Relaxed structures: Ia-3 Y2O3(110) on Fm-3m BaF2(110)

2 cells of Y2O3(110) on 6 of BaF2(110), with [001] along [1-1-1]; the film is strained by +0.7% and +0.7% in the plane and −0.5% along its normal. The learned potential PET-MAD placed the film on the substrate, for up to three pairs of terminations. DFT then relaxed up to 6 Å on each side of the interface, with the rest of the substrate held and the rest of the film rigid, and the same atoms of each slab alone.

The interface (54 Ba, 108 F, 120 O and 80 Y atoms), relaxed in r2SCAN+rVV10:
362
Lattice="8.7048 6.1552 0 -8.7048 12.3104 0 0 0 50.4" pbc="T T F"
F -2.175 4.73 6.784
F 2.177 4.73 6.784
F 6.53 4.73 6.784
F -2.176 7.579 6.795
F 2.176 7.579 6.795
F 6.529 7.579 6.795
F -6.527 10.885 6.784
F -2.175 10.885 6.784
F 2.177 10.885 6.784
F -6.528 13.734 6.795
F -2.176 13.734 6.795
F 2.176 13.734 6.795
Ba -0.001 0 6.872
Ba -4.354 6.155 6.872
Ba -0.001 6.155 6.872
Ba 4.351 6.155 6.872
Ba -4.354 12.31 6.872
Ba -0.001 12.31 6.872
Ba 2.174 3.079 8.85
Ba -2.179 9.234 8.85
Ba 2.174 9.234 8.85
Ba 6.526 9.234 8.85
Ba -2.179 15.389 8.85
Ba 2.174 15.389 8.85
F 0 1.529 8.929
F -0.001 4.629 8.928
F 4.351 4.629 8.928
F -4.352 7.684 8.929
F 0 7.684 8.929
F 4.352 7.684 8.929
F -4.354 10.784 8.928
F -0.001 10.784 8.928
F 4.351 10.784 8.928
F -4.352 13.839 8.929
F 0 13.839 8.929
F -0.001 16.939 8.928
F 2.175 1.545 11.091
F -2.175 4.61 11.091
F 2.177 4.61 11.091
Ba -0.002 6.156 11.123
Ba 4.35 6.156 11.123
Ba 8.703 6.156 11.123
F -2.177 7.7 11.091
F 2.175 7.7 11.091
F 6.528 7.7 11.091
F -6.528 10.765 11.091
F -2.176 10.765 11.091
F 2.177 10.765 11.091
Ba -4.354 12.311 11.123
Ba -0.002 12.311 11.123
Ba 4.35 12.311 11.123
F -2.177 13.856 11.091
F 2.175 13.856 11.091
F -2.176 16.921 11.091
F 0 1.539 13.29
Ba -2.176 3.078 13.29
Ba 2.176 3.078 13.29
F 0 4.616 13.29
F 4.352 4.616 13.29
F -4.352 7.694 13.29
F 0 7.694 13.29
F 4.352 7.694 13.29
Ba -6.529 9.233 13.29
Ba -2.176 9.233 13.29
Ba 2.176 9.233 13.29
F -4.352 10.772 13.29
F 0 10.772 13.29
F 4.352 10.772 13.29
F -4.352 13.849 13.29
F 0 13.849 13.29
Ba -2.176 15.388 13.29
F 0 16.927 13.29
Ba 0 0 15.466
F 2.176 1.539 15.466
F -2.176 4.616 15.466
F 2.176 4.616 15.466
F 6.529 4.616 15.466
Ba -4.352 6.155 15.466
Ba 0 6.155 15.466
Ba 4.352 6.155 15.466
F -2.176 7.694 15.466
F 2.176 7.694 15.466
F 6.529 7.694 15.466
F -6.529 10.772 15.466
F -2.176 10.772 15.466
F 2.176 10.772 15.466
Ba -4.352 12.31 15.466
Ba 0 12.31 15.466
F -2.176 13.849 15.466
F 2.176 13.849 15.466
F 0 1.539 17.642
Ba -2.176 3.078 17.642
Ba 2.176 3.078 17.642
F 0 4.616 17.642
F 4.352 4.616 17.642
F -4.352 7.694 17.642
F 0 7.694 17.642
F 4.352 7.694 17.642
Ba -6.529 9.233 17.642
Ba -2.176 9.233 17.642
Ba 2.176 9.233 17.642
F -4.352 10.772 17.642
F 0 10.772 17.642
F 4.352 10.772 17.642
F -4.352 13.849 17.642
F 0 13.849 17.642
Ba -2.176 15.388 17.642
F 0 16.927 17.642
F -2.182 4.635 19.797
F 2.168 4.62 19.85
Ba 4.368 6.143 19.751
Ba -4.35 6.157 19.847
Ba -0.008 6.169 19.841
F -2.18 7.706 19.837
F 2.148 7.702 19.842
F 6.568 7.696 19.821
F -6.555 10.743 19.836
F -2.21 10.77 19.827
F 2.197 10.759 19.845
Ba -8.678 12.297 19.841
Ba -0.019 12.305 19.767
F 2.189 13.833 19.835
F 2.19 1.571 19.856
Ba -4.389 12.308 19.881
F -2.223 13.862 19.866
F -2.146 16.9 19.861
F 4.335 7.816 21.771
F 0.009 10.64 21.822
F 4.413 4.543 21.869
F -4.465 10.746 21.934
F -0.044 13.882 21.87
F 0.106 1.512 21.983
Ba -2.063 3.134 21.986
F -0.044 4.716 21.999
Ba -2.321 9.237 22.047
Ba 2.162 9.221 21.989
Ba -2.181 15.337 22.045
Ba 2.116 3.122 22.112
F -4.304 7.547 22.07
F -0.029 7.753 22.127
Ba -6.468 9.163 22.099
F 4.354 10.686 22.104
F -0.016 16.844 22.084
F -4.383 13.892 22.22
F 6.567 7.414 23.614
F -2.323 11.21 23.621
F 2.106 5.068 23.751
Ba 4.391 6.264 23.764
Ba -0.033 12.197 23.851
F 2.21 13.435 23.855
Ba -0.143 18.332 24.171
Ba 0.119 6.543 24.336
F -1.841 4.663 24.424
F 2.511 7.793 24.355
F -6.172 10.685 24.375
Ba 4.169 11.885 24.35
F -2.523 7.71 24.492
F 1.836 10.614 24.548
Ba -4.276 12.572 24.498
F -1.769 13.996 24.494
F 1.856 1.532 24.613
F 6.192 4.562 24.587
O 0.69 8.158 26.426
O -0.608 11.701 26.439
O -0.716 2.275 26.503
O 5.115 6.933 26.499
Y -3.462 8.039 26.521
O -8.023 11.43 26.497
Y 5.12 4.649 26.607
O -3.613 10.254 26.616
Y -1.572 4.262 26.662
O -3.326 5.746 26.726
Y 2.93 7.475 26.7
Y -5.906 10.446 26.651
O 3.036 5.147 26.776
O -5.566 8.19 26.821
Y 1.185 10.373 26.833
Y -1.46 13.707 26.756
O -3.363 14.793 26.787
Y 1.236 1.305 26.903
O 3.27 9.584 26.889
O -5.437 12.581 26.877
O -0.212 5.354 27.962
Y 6.603 7.431 28.081
Y -2.067 10.609 28.146
O -0.145 14.675 28.101
O 6.432 5.085 28.25
O -2.25 8.264 28.251
O 2.207 11.78 28.347
O 2.293 2.571 28.401
Y -0.077 7.629 28.437
Y 4.234 10.805 28.393
Y -4.447 13.753 28.441
O -2.455 3.5 28.494
O -2.343 12.787 28.548
Y -0.047 16.937 28.492
Y 1.942 4.768 28.65
O 2.098 7.091 28.734
O 0.053 9.883 28.714
O -6.606 10.15 28.74
Y 1.972 13.974 28.671
O 0.042 0.708 28.778
Y -1.334 4.766 30.07
O 5.567 7.117 30.12
O -3.123 10.225 30.126
Y -1.293 14.043 30.126
O -3.466 5.654 30.242
O 3.188 9.688 30.16
O -5.535 12.738 30.185
Y 1.305 1.715 30.328
Y 5.635 4.782 30.343
Y -3.05 7.868 30.326
Y 1.308 10.927 30.3
O -3.47 14.872 30.252
O 3.418 5.113 30.374
O -5.267 8.182 30.386
O 0.716 3.925 30.455
O -0.892 6.935 30.466
Y 3.352 7.47 30.544
Y -5.353 10.532 30.545
O 0.737 13.14 30.472
O -0.896 16.208 30.496
O -0.073 0.837 31.852
O -2.022 3.768 31.931
O -0.073 10.07 31.852
Y 4.422 10.539 31.93
O -2.022 13.001 31.931
Y -4.283 13.617 31.93
O 1.783 6.854 32.085
O -6.922 9.931 32.085
Y 2.108 4.584 32.169
Y 6.46 7.663 32.168
Y -2.245 10.741 32.168
Y 2.108 13.816 32.169
O 2.432 2.316 32.254
O 2.432 11.549 32.254
O 6.236 5.404 32.405
Y -0.206 7.866 32.408
O -2.469 8.481 32.405
Y -0.206 17.099 32.408
O 4.29 8.334 32.485
O -4.415 11.411 32.485
Y 0.876 1.705 33.791
Y 0.876 10.938 33.791
O -3.604 5.266 33.873
O 3.473 5.262 33.866
O -5.232 8.34 33.866
O -3.604 14.499 33.873
O 0.788 4.047 33.953
Y -1.437 4.389 34.03
Y 2.912 7.461 34.031
Y -5.793 10.539 34.031
O 0.788 13.28 33.953
Y -1.437 13.621 34.03
O -1.018 6.602 34.109
O -1.017 15.835 34.109
O -1.334 2.05 34.189
O 1.023 8.724 34.195
O -1.334 11.283 34.189
O -7.682 11.802 34.195
Y 5.513 4.387 34.27
Y -3.192 7.465 34.27
O 4.193 8.471 35.575
O -4.512 11.548 35.575
O 2.078 2.05 35.655
Y 2.253 4.388 35.653
O 2.078 11.283 35.655
Y 2.253 13.621 35.653
O 6.607 5.645 35.809
O -2.098 8.723 35.809
Y -0.067 7.662 35.893
Y 4.284 10.742 35.893
Y -4.421 13.819 35.893
Y -0.067 16.895 35.893
O 1.964 6.601 35.978
O -6.741 9.679 35.978
O -2.215 4.043 36.129
Y 6.314 7.86 36.132
Y -2.391 10.938 36.132
O -2.215 13.276 36.129
O 4.376 3.779 36.21
O -4.329 6.856 36.21
Y 3.057 7.861 37.516
Y -5.647 10.939 37.516
O 1.196 4.043 37.596
O -1.159 6.601 37.59
O 1.196 13.276 37.596
O -1.16 15.834 37.59
O 0.881 8.724 37.677
O -7.824 11.802 37.677
Y 1.3 1.703 37.755
O -0.926 2.047 37.833
Y 5.659 4.786 37.755
Y -3.046 7.864 37.755
Y 1.3 10.936 37.755
O -0.926 11.28 37.833
O 5.096 6.987 37.919
O -3.609 10.065 37.919
O 3.468 10.061 37.913
O -5.237 13.138 37.913
Y -1.015 4.385 37.994
Y -1.015 13.618 37.994
O 4.287 3.9 39.287
O -4.418 6.978 39.287
O 2.336 6.851 39.373
Y 0.08 7.458 39.38
O -6.369 9.929 39.373
Y 0.08 16.691 39.38
O -2.568 3.782 39.545
O -2.568 13.015 39.545
Y 2.104 4.588 39.593
Y 6.473 7.669 39.607
Y -2.232 10.747 39.607
Y 2.104 13.821 39.593
O 6.8 5.398 39.682
O -1.904 8.475 39.682
Y 4.144 10.963 39.82
Y -4.561 14.04 39.82
O 1.885 2.327 39.868
O -0.069 5.244 39.944
O 1.885 11.56 39.868
O -0.069 14.477 39.944
O -0.868 2.18 41.347
Y 5.276 4.814 41.252
Y -3.429 7.892 41.252
O 0.796 8.382 41.299
O -0.868 11.412 41.347
O -7.908 11.46 41.299
O 5.16 7.116 41.355
O -3.545 10.194 41.355
Y 2.953 7.489 41.491
Y -5.752 10.567 41.491
Y -1.442 4.366 41.58
O 3.024 5.149 41.587
O -5.681 8.226 41.587
O 3.347 9.73 41.6
O -5.358 12.808 41.6
Y -1.442 13.598 41.58
O -3.333 5.649 41.655
O -3.333 14.882 41.655
Y 1.192 1.389 41.876
Y 1.192 10.622 41.876
O 6.513 5.148 43.005
O -0.089 5.392 42.976
Y 6.697 7.424 43.038
O -2.192 8.225 43.005
Y -2.007 10.502 43.038
O -0.089 14.625 42.976
Y -0.026 7.728 43.207
Y 4.318 10.773 43.186
Y -4.387 13.851 43.186
Y -0.026 16.961 43.207
O 2.427 2.71 43.303
O 2.427 11.942 43.303
Y 1.91 4.883 43.386
O 6.046 9.509 43.35
O -2.659 12.587 43.35
Y 1.91 14.116 43.386
O 2.159 7.048 43.512
O -6.546 10.126 43.512
O 0.004 0.647 43.58
O 0.004 9.88 43.58

The strained slab of Ia-3 Y2O3(110) alone (120 O and 80 Y atoms), relaxed in r2SCAN+rVV10:
200
Lattice="8.7048 6.1552 0 -8.7048 12.3104 0 0 0 30.24" pbc="T T F"
O -0.705 2.345 6.61
Y 5.084 4.791 6.647
Y -3.621 7.868 6.647
O 0.773 8.233 6.572
O -7.932 11.31 6.572
O -0.705 11.577 6.61
O 5.091 6.99 6.683
O -3.614 10.067 6.683
Y -1.481 4.337 6.842
O -3.212 5.692 6.801
Y 2.877 7.455 6.836
Y -5.828 10.533 6.836
Y -1.481 13.569 6.842
O -3.212 14.925 6.801
O 3.034 5.118 6.914
O -5.67 8.195 6.913
Y 1.12 1.158 7.007
O 3.21 9.569 6.98
Y 1.12 10.391 7.007
O -5.494 12.647 6.98
O -0.185 5.353 8.18
Y 6.588 7.46 8.2
Y -2.116 10.537 8.2
O -0.185 14.586 8.18
O 6.393 5.107 8.323
O -2.312 8.184 8.323
Y 4.233 10.767 8.444
Y -4.471 13.845 8.444
O 2.215 2.547 8.473
Y -0.095 7.622 8.508
O 2.215 11.78 8.473
Y -0.095 16.854 8.508
O -2.412 3.532 8.598
O -2.412 12.764 8.599
O 0.028 0.633 8.845
Y 1.936 4.735 8.788
O 2.091 7.074 8.843
O 0.028 9.866 8.845
O -6.613 10.151 8.843
Y 1.936 13.967 8.788
Y -1.33 4.784 10.201
O 5.565 7.125 10.218
O 3.196 9.674 10.241
O -3.14 10.202 10.218
O -5.509 12.752 10.241
Y -1.33 14.017 10.201
O -3.479 5.642 10.33
O -3.479 14.875 10.33
Y 1.31 1.685 10.412
Y 5.639 4.776 10.425
Y -3.066 7.853 10.425
Y 1.31 10.917 10.412
O 3.421 5.102 10.479
O -5.284 8.179 10.479
O 0.713 3.895 10.577
O -0.9 6.952 10.566
Y 3.348 7.461 10.644
Y -5.357 10.539 10.644
O 0.713 13.128 10.577
O -0.9 16.184 10.566
O -0.08 0.827 11.944
O -0.08 10.06 11.944
O -2.028 3.758 12.024
Y 4.415 10.529 12.022
O -2.028 12.991 12.024
Y -4.29 13.607 12.022
O 1.776 6.844 12.177
O -6.928 9.921 12.177
O 2.425 2.307 12.347
Y 2.101 4.574 12.261
Y 6.453 7.654 12.26
Y -2.252 10.731 12.26
O 2.425 11.539 12.347
Y 2.101 13.807 12.261
O 6.23 5.394 12.498
Y -0.213 7.856 12.5
O -2.475 8.472 12.498
Y -0.213 17.089 12.5
O 4.283 8.324 12.577
O -4.422 11.402 12.577
Y 0.87 1.695 13.884
Y 0.87 10.928 13.884
O 0.782 4.037 14.045
O -3.611 5.256 13.965
O 3.466 5.253 13.958
O -5.239 8.33 13.958
O 0.782 13.27 14.045
O -3.611 14.489 13.965
Y -1.444 4.379 14.123
Y 2.905 7.452 14.123
Y -5.8 10.529 14.123
Y -1.444 13.612 14.123
O -1.024 6.593 14.201
O -1.024 15.825 14.201
O -1.341 2.041 14.282
O 1.016 8.714 14.287
O -1.341 11.273 14.282
O -7.688 11.792 14.287
Y 5.506 4.378 14.362
Y -3.198 7.455 14.362
O 2.071 2.04 15.747
Y 2.246 4.378 15.745
O 4.186 8.461 15.667
O 2.071 11.273 15.747
O -4.519 11.539 15.667
Y 2.246 13.611 15.745
O 6.6 5.636 15.902
O -2.105 8.713 15.902
Y -0.073 7.652 15.985
Y 4.277 10.732 15.985
Y -4.428 13.81 15.985
Y -0.073 16.885 15.985
O 1.957 6.592 16.07
O -6.748 9.669 16.07
O -2.222 4.034 16.222
Y 6.307 7.85 16.224
Y -2.397 10.928 16.224
O -2.222 13.266 16.222
O 4.369 3.769 16.303
O -4.336 6.846 16.303
Y 3.051 7.852 17.608
Y -5.654 10.929 17.608
O 1.19 4.033 17.688
O -1.166 6.591 17.682
O 1.19 13.266 17.688
O -1.166 15.824 17.682
Y 1.293 1.693 17.847
Y 5.652 4.776 17.847
Y -3.053 7.854 17.847
O 0.874 8.714 17.769
Y 1.293 10.926 17.847
O -7.83 11.792 17.769
O -0.933 2.038 17.926
O -0.933 11.27 17.926
O 5.089 6.977 18.011
O -3.616 10.055 18.011
O 3.461 10.051 18.006
O -5.244 13.129 18.006
Y -1.021 4.376 18.086
Y -1.021 13.609 18.086
O 4.28 3.891 19.379
O -4.425 6.968 19.379
O 2.329 6.841 19.465
Y 0.074 7.448 19.472
O -6.375 9.919 19.465
Y 0.074 16.681 19.472
O -2.575 3.772 19.637
O -2.575 13.005 19.637
Y 2.097 4.579 19.685
Y 6.467 7.66 19.699
Y -2.238 10.737 19.699
Y 2.097 13.811 19.685
O 6.794 5.388 19.775
O -1.911 8.466 19.775
Y 4.137 10.953 19.912
Y -4.568 14.031 19.912
O 1.879 2.317 19.96
O -0.076 5.234 20.036
O 1.879 11.55 19.96
O -0.076 14.467 20.036
Y 5.269 4.805 21.345
Y -3.435 7.882 21.345
O -0.875 2.17 21.44
O 5.153 7.107 21.447
O 0.79 8.373 21.391
O -3.552 10.184 21.447
O -0.875 11.403 21.44
O -7.915 11.45 21.391
Y 2.947 7.479 21.583
Y -5.758 10.557 21.583
Y -1.448 4.356 21.672
O 3.018 5.139 21.679
O -3.34 5.639 21.748
O -5.687 8.217 21.679
O 3.34 9.721 21.692
O -5.365 12.798 21.692
Y -1.448 13.589 21.672
O -3.34 14.872 21.748
Y 1.185 1.379 21.968
Y 1.185 10.612 21.968
O 6.506 5.138 23.097
O -0.096 5.383 23.068
Y 6.691 7.414 23.131
O -2.199 8.216 23.097
Y -2.014 10.492 23.131
O -0.096 14.616 23.068
Y -0.033 7.719 23.3
Y 4.311 10.764 23.278
Y -4.394 13.841 23.278
Y -0.033 16.951 23.3
O 2.42 2.7 23.396
O 6.04 9.5 23.443
O 2.42 11.933 23.396
O -2.665 12.577 23.443
Y 1.903 4.874 23.478
Y 1.904 14.106 23.478
O 2.153 7.038 23.604
O -6.552 10.116 23.604
O -0.003 0.638 23.673
O -0.003 9.871 23.673

The interface (54 Ba, 108 F, 120 O and 80 Y atoms), relaxed in r2SCAN+rVV10:
362
Lattice="8.7048 6.1552 0 -8.7048 12.3104 0 0 0 50.4" pbc="T T F"
F -2.175 4.73 6.924
F 2.177 4.73 6.924
F 6.53 4.73 6.924
F -2.176 7.579 6.934
F 2.176 7.579 6.934
F 6.529 7.579 6.934
F -6.527 10.885 6.924
F -2.175 10.885 6.924
F 2.177 10.885 6.924
F -6.528 13.734 6.934
F -2.176 13.734 6.934
F 2.176 13.734 6.934
Ba -0.001 0 7.012
Ba -4.354 6.155 7.012
Ba -0.001 6.155 7.012
Ba 4.351 6.155 7.012
Ba -4.354 12.31 7.012
Ba -0.001 12.31 7.012
Ba 2.174 3.079 8.989
Ba -2.179 9.234 8.989
Ba 2.174 9.234 8.989
Ba 6.526 9.234 8.989
Ba -2.179 15.389 8.989
Ba 2.174 15.389 8.989
F 0 1.529 9.069
F -0.001 4.629 9.068
F 4.351 4.629 9.068
F -4.352 7.684 9.069
F 0 7.684 9.069
F 4.352 7.684 9.069
F -4.354 10.784 9.068
F -0.001 10.784 9.068
F 4.351 10.784 9.068
F -4.352 13.839 9.069
F 0 13.839 9.069
F -0.001 16.939 9.068
F 2.175 1.545 11.231
F -2.175 4.61 11.231
F 2.177 4.61 11.231
F -2.177 7.7 11.231
F 2.175 7.7 11.231
F 6.528 7.7 11.231
F -6.528 10.765 11.231
F -2.176 10.765 11.231
F 2.177 10.765 11.231
F -2.177 13.856 11.231
F 2.175 13.856 11.231
F -2.176 16.921 11.231
Ba -0.002 6.156 11.263
Ba 4.35 6.156 11.263
Ba 8.703 6.156 11.263
Ba -4.354 12.311 11.263
Ba -0.002 12.311 11.263
Ba 4.35 12.311 11.263
F 0 1.539 13.429
Ba -2.176 3.078 13.429
Ba 2.176 3.078 13.429
F 0 4.616 13.429
F 4.352 4.616 13.429
F -4.352 7.694 13.429
F 0 7.694 13.429
F 4.352 7.694 13.429
Ba -6.529 9.233 13.429
Ba -2.176 9.233 13.429
Ba 2.176 9.233 13.429
F -4.352 10.772 13.429
F 0 10.772 13.429
F 4.352 10.772 13.429
F -4.352 13.849 13.429
F 0 13.849 13.429
Ba -2.176 15.388 13.429
F 0 16.927 13.429
Ba 0 0 15.605
F 2.176 1.539 15.605
F -2.176 4.616 15.605
F 2.176 4.616 15.605
F 6.529 4.616 15.605
Ba -4.352 6.155 15.605
Ba 0 6.155 15.605
Ba 4.352 6.155 15.605
F -2.176 7.694 15.605
F 2.176 7.694 15.605
F 6.529 7.694 15.605
F -6.529 10.772 15.605
F -2.176 10.772 15.605
F 2.176 10.772 15.605
Ba -4.352 12.31 15.605
Ba 0 12.31 15.605
F -2.176 13.849 15.605
F 2.176 13.849 15.605
F 0 1.539 17.782
Ba -2.176 3.078 17.782
Ba 2.176 3.078 17.782
F 0 4.616 17.782
F 4.352 4.616 17.782
F -4.352 7.694 17.782
F 0 7.694 17.782
F 4.352 7.694 17.782
Ba -6.529 9.233 17.782
Ba -2.176 9.233 17.782
Ba 2.176 9.233 17.782
F -4.352 10.772 17.782
F 0 10.772 17.782
F 4.352 10.772 17.782
F -4.352 13.849 17.782
F 0 13.849 17.782
Ba -2.176 15.388 17.782
F 0 16.927 17.782
Ba -0.011 0.018 19.909
F -2.229 4.577 19.875
F -6.531 10.825 19.934
Ba -4.284 12.31 19.949
F -2.132 13.89 19.944
F 2.2 1.574 19.993
F 2.225 4.632 19.987
Ba -4.348 6.157 20.007
Ba -0.05 6.159 19.973
Ba 4.35 6.152 19.997
F -2.164 7.718 19.955
F 2.191 7.699 20.038
F 6.454 7.705 19.976
F -2.097 10.714 19.996
F 2.155 13.838 19.958
F -2.209 16.894 20.004
F 2.14 10.694 20.059
Ba 0.007 12.277 20.053
F -0.038 1.738 21.905
F 0.027 4.417 21.882
F -4.33 10.584 21.921
Ba 6.361 9.265 22.049
F -0.02 17.039 22.037
Ba 2.229 3.171 22.111
F -4.443 7.848 22.096
F 4.139 10.723 22.131
F -4.508 13.897 22.094
Ba -2.073 15.313 22.139
Ba 2.08 15.46 22.118
Ba -2.072 9.135 22.169
F 0.113 13.881 22.179
F 4.454 4.539 22.307
F 0.145 7.561 22.269
F 4.317 7.556 22.309
Ba 2.211 9.132 22.302
F 0.103 10.681 22.393
F -2.329 5.848 22.466
F -2.183 12.714 22.749
Ba -4.34 12.042 23.971
Ba 0.446 0.64 24.086
Ba -0.43 5.593 24.1
Ba -4.238 6.427 24.14
F -6.679 10.914 24.18
F 6.501 7.719 24.304
Ba -0.345 12.317 24.411
F 1.998 13.781 24.441
F -1.689 7.772 24.527
F -2.447 10.469 24.544
F -1.441 17.098 24.455
Ba 4.707 5.753 24.587
F 0.991 3.516 24.708
F 2.158 6.078 24.73
F 3.072 10.513 24.822
F -5.831 13.832 24.894
O -2.461 4.107 26.168
O -2.473 13.111 26.166
O -0.282 0.954 26.428
O -0.3 10.477 26.393
O 3.787 3.792 26.461
Y -0.607 8.257 26.493
Y 1.816 4.745 26.596
Y 6.303 8.054 26.591
O 3.696 12.849 26.614
O -0.119 15.094 26.641
Y -0.729 17.22 26.614
O -0.119 6.036 26.662
Y 1.916 14.159 26.695
Y -2.602 10.925 26.805
O -4.704 11.579 26.838
Y -4.542 13.906 26.826
O 6.017 5.725 26.917
O 4.162 8.364 26.943
Y 4.128 10.617 26.864
O -2.527 8.728 27.164
Y -1.29 4.71 28.076
Y -1.286 13.85 28.086
O 2.848 5.835 28.236
O 0.861 3.748 28.286
O 0.567 8.48 28.314
O -5.743 8.987 28.285
O 0.923 13.022 28.28
O 0.559 17.62 28.342
Y 0.479 1.52 28.432
Y 4.751 4.647 28.383
Y -3.906 7.605 28.424
Y 0.505 10.792 28.453
O -6.003 13.536 28.523
O -3.323 14.745 28.524
O -1.645 2.477 28.571
O -3.344 5.419 28.598
O 2.691 10.367 28.559
Y -5.911 11.207 28.649
Y 2.795 8.052 28.651
O -1.669 11.692 28.652
Y 1.66 5.003 30.05
O 6.197 5.465 29.96
O -0.577 5.62 30.039
O -2.525 8.525 30.024
O -0.577 14.838 30.033
Y 1.686 14.255 30.081
O 4.335 8.665 30.224
O -4.365 11.773 30.206
Y -0.349 7.883 30.309
Y 4.018 10.931 30.31
Y -4.679 14.044 30.297
Y -0.339 17.11 30.341
O 3.676 3.997 30.367
O 3.663 13.209 30.38
O -0.123 0.911 30.53
Y 6.325 7.683 30.511
O -0.128 10.144 30.547
O 1.828 7.183 30.612
O -6.873 10.273 30.629
Y -2.379 10.734 30.556
Y 5.234 4.598 31.918
Y -3.471 7.675 31.918
O 1.014 4.116 31.998
O 2.64 10.275 31.992
O 1.014 13.349 31.998
O -6.065 13.353 31.992
O -3.383 5.336 32.079
O -3.383 14.569 32.079
O -1.575 2.78 32.235
Y -1.158 4.993 32.157
Y 3.202 8.075 32.156
Y -5.503 11.153 32.156
O -1.575 12.013 32.235
Y -1.158 14.226 32.157
O 5.089 6.811 32.32
O -1.26 7.33 32.315
O -3.616 9.889 32.32
O -1.26 16.562 32.315
Y 0.6 1.917 32.395
Y 0.6 11.15 32.395
O 1.92 7.065 33.701
O -6.785 10.143 33.701
O 4.034 4.251 33.781
O -4.67 7.329 33.781
Y 3.861 11.147 33.779
Y -4.844 14.225 33.779
O 8.211 6.81 33.934
O -0.493 9.888 33.934
Y 1.829 4.794 34.017
Y 6.18 7.873 34.018
Y -2.525 10.95 34.018
Y 1.829 14.027 34.017
O 4.15 8.934 34.104
O -4.555 12.012 34.104
O 1.738 2.525 34.334
O -0.376 5.337 34.255
Y -0.202 7.674 34.257
O 1.738 11.758 34.334
O -0.376 14.569 34.255
Y -0.202 16.907 34.257
Y 3.055 7.671 35.641
Y -5.65 10.749 35.641
O -1.43 2.778 35.716
O 4.919 11.493 35.722
O -1.43 12.011 35.716
O -3.786 14.57 35.722
O 5.234 6.808 35.802
O -3.471 9.885 35.802
Y 0.456 1.516 35.88
Y 4.814 4.596 35.88
Y -3.89 7.674 35.88
Y 0.456 10.749 35.88
O 2.644 5.472 36.039
O -1.664 7.331 35.958
O 1.017 8.548 36.044
O -7.688 11.625 36.044
O 2.644 14.705 36.039
O -1.664 16.564 35.958
Y -1.575 4.994 36.119
Y -1.575 14.226 36.119
O 1.835 2.388 37.425
O 1.835 11.62 37.425
Y 6.044 8.075 37.502
O 3.781 8.689 37.505
Y -2.661 11.152 37.502
O -4.924 11.767 37.505
O -0.024 5.605 37.659
Y -0.348 7.874 37.743
Y 4.006 10.949 37.742
Y -4.699 14.027 37.742
O -0.024 14.838 37.659
Y -0.348 17.107 37.743
O 8.034 7.065 37.828
O -0.671 10.142 37.828
O 4.229 3.977 37.979
Y 1.966 4.591 37.981
O -4.476 7.055 37.979
Y 1.966 13.824 37.981
O -2.528 4.124 38.06
O -2.528 13.357 38.06
Y 0.899 1.528 39.364
O -1.736 7.191 39.423
O 5.356 7.168 39.436
O -3.349 10.246 39.436
Y 0.899 10.761 39.364
O -1.736 16.424 39.423
O 0.973 8.399 39.521
O -7.732 11.477 39.521
Y -1.142 4.979 39.598
Y 3.19 8.07 39.58
Y -5.514 11.148 39.58
Y -1.142 14.212 39.598
O 2.775 5.86 39.674
O -5.93 8.937 39.674
O 0.746 3.74 39.76
Y 4.928 5.001 39.804
Y -3.776 8.079 39.804
O 3.118 10.421 39.785
O 0.746 12.972 39.76
O -5.586 13.498 39.785
O -0.352 1.139 41.164
O -2.422 3.933 41.164
Y -0.507 8.03 41.221
O -0.352 10.372 41.164
O -2.422 13.166 41.164
Y -0.507 17.262 41.221
O 3.844 3.75 41.405
O 3.844 12.983 41.405
O -0.236 5.842 41.536
Y 6.162 7.843 41.505
Y -2.543 10.92 41.505
O -0.236 15.075 41.536
Y 1.784 4.827 41.567
Y 1.784 14.059 41.567
O 3.942 8.396 41.685
O -4.763 11.473 41.685
O 6.077 5.571 41.822
O -2.628 8.648 41.822
Y 4.136 10.759 41.813
Y -4.569 13.837 41.813
O 0.763 3.636 43.033
Y -1.333 4.452 43.013
O 0.763 12.869 43.033
Y -1.333 13.685 43.013
O 0.58 8.41 43.093
O 0.58 17.643 43.093
Y 0.428 1.519 43.175
Y 4.779 4.559 43.168
O 3.041 5.906 43.212
Y -3.925 7.637 43.168
O -5.664 8.983 43.212
Y 0.428 10.752 43.175
O 2.645 10.283 43.329
O -6.059 13.36 43.329
O -3.156 5.643 43.406
Y 2.631 8.085 43.37
O 7.028 8.448 43.437
Y -6.074 11.163 43.37
O -1.677 11.526 43.437
O -3.156 14.876 43.406
